Relaxed structures: Ge/Si0.5Ge0.5 on Si0.03Ge0.97(001)

Each layer is strained to the substrate's lattice, and an alloy is one quasirandom cell.

Bulk Si0.5Ge0.5, strained in its (001) plane (Si0.5Ge0.5), relaxed in r2SCAN+rVV10:
{"group": "P2", "cell": {"a": 7.982, "b": 10.902, "c": 7.982, "beta": 90.0}, "sites": [["Ge", "1b", 0, 0.4427, 0.5], ["Ge", "1b", 0, 0.9376, 0.5], ["Ge", "1d", 0.5, 0.4371, 0.5], ["Ge", "1d", 0.5, 0.9321, 0.5], ["Ge", "2e", 0.2462, 0.6899, 0.2481], ["Ge", "2e", 0.2462, 0.1851, 0.7521], ["Ge", "2e", 0.2477, 0.3098, 0.4962], ["Ge", "2e", 0.248, 0.3152, 0.0039], ["Ge", "2e", 0.4961, 0.0603, 0.2462], ["Ge", "2e", 0.4961, 0.5644, 0.7539], ["Si", "1a", 0, 0.4425, 0], ["Si", "1a", 0, 0.9377, 0], ["Si", "1c", 0.5, 0.4375, 0], ["Si", "1c", 0.5, 0.9328, 0], ["Si", "2e", 0.0035, 0.5647, 0.7538], ["Si", "2e", 0.0036, 0.0606, 0.2462], ["Si", "2e", 0.2461, 0.6899, 0.7519], ["Si", "2e", 0.2461, 0.1851, 0.2479], ["Si", "2e", 0.2479, 0.81, 0.5035], ["Si", "2e", 0.2482, 0.815, 0.9964]]}

A superlattice of the two layers (70 Ge and 26 Si atoms), relaxed in r2SCAN:
96
Lattice="7.9818 0 0 0 7.9818 0 0 0 33.3194" pbc="T T T"
Ge 0 0 0.701
Ge 3.991 0 0.658
Ge 0 3.991 0.712
Ge 3.991 3.991 0.668
Ge 2.005 0.006 2.101
Ge 2.006 3.984 2.108
Ge 5.976 3.998 2.108
Ge 5.976 7.976 2.101
Ge 2.002 1.994 3.527
Ge 5.98 1.994 3.516
Ge 2.002 5.988 3.516
Ge 5.98 5.988 3.527
Ge 3.994 1.995 4.945
Ge 7.979 1.995 4.933
Ge 0.003 5.987 4.933
Ge 3.988 5.987 4.945
Ge 0 0 6.354
Ge 3.991 0 6.361
Ge 0 3.991 6.353
Ge 3.991 3.991 6.361
Ge 1.994 0.001 7.774
Ge 5.988 -0.001 7.774
Ge 1.994 3.99 7.776
Ge 5.988 3.991 7.776
Ge 1.995 1.994 9.193
Ge 5.987 1.994 9.193
Ge 1.995 5.988 9.193
Ge 5.987 5.988 9.193
Ge 0.001 1.993 10.61
Ge 3.99 1.993 10.611
Ge -0.001 5.989 10.61
Ge 3.991 5.989 10.611
Ge 0 0 12.033
Ge 3.991 0 12.036
Ge 0 3.991 12.021
Ge 3.991 3.991 12.025
Ge 1.993 3.993 13.438
Ge 5.989 3.989 13.438
Ge 5.989 0.003 13.454
Ge 1.993 7.979 13.454
Ge 1.992 2.003 14.857
Ge 5.989 2.003 14.869
Ge 1.993 5.979 14.869
Ge 5.99 5.979 14.857
Ge 0.006 2.021 16.289
Ge 3.984 2.021 16.275
Ge 3.997 5.96 16.275
Ge 7.976 5.961 16.289
Ge 0 0 17.692
Ge 3.991 0 17.673
Si 0 3.991 17.675
Si 3.991 3.991 17.658
Si 5.978 0.023 19.038
Si 2.003 4.015 18.976
Si 5.979 3.967 18.976
Si 2.004 7.959 19.038
Ge 2.021 2.012 20.348
Si 5.961 2.012 20.338
Si 2.021 5.97 20.338
Ge 5.961 5.97 20.348
Si 4.022 2.027 21.703
Ge 7.949 2.028 21.718
Ge 0.033 5.954 21.718
Si 3.96 5.955 21.703
Ge 3.991 0 23.039
Si 3.991 3.991 23.038
Ge 0 0 23.105
Si 0 3.991 23.1
Ge 2.012 3.958 24.43
Ge 5.97 4.023 24.43
Ge 2.015 0.031 24.493
Ge 5.967 7.95 24.493
Si 2.028 2.014 25.853
Ge 5.955 2.014 25.852
Ge 2.026 5.967 25.852
Si 5.954 5.967 25.853
Ge 0.032 2.029 27.214
Si 3.962 2.029 27.21
Si 4.02 5.953 27.21
Ge 7.95 5.953 27.214
Ge 3.991 0 28.544
Ge 0 0 28.607
Si 0 3.991 28.612
Si 3.991 3.991 28.555
Si 5.967 0.03 29.933
Si 2.012 4.022 29.896
Si 5.97 3.96 29.896
Si 2.015 7.952 29.933
Ge 2.029 2.003 31.246
Ge 5.952 5.979 31.246
Si 5.952 2.002 31.256
Si 2.03 5.979 31.256
Si 4.014 2.001 32.621
Ge 7.956 2.001 32.61
Ge 0.026 5.981 32.61
Si 3.968 5.981 32.621
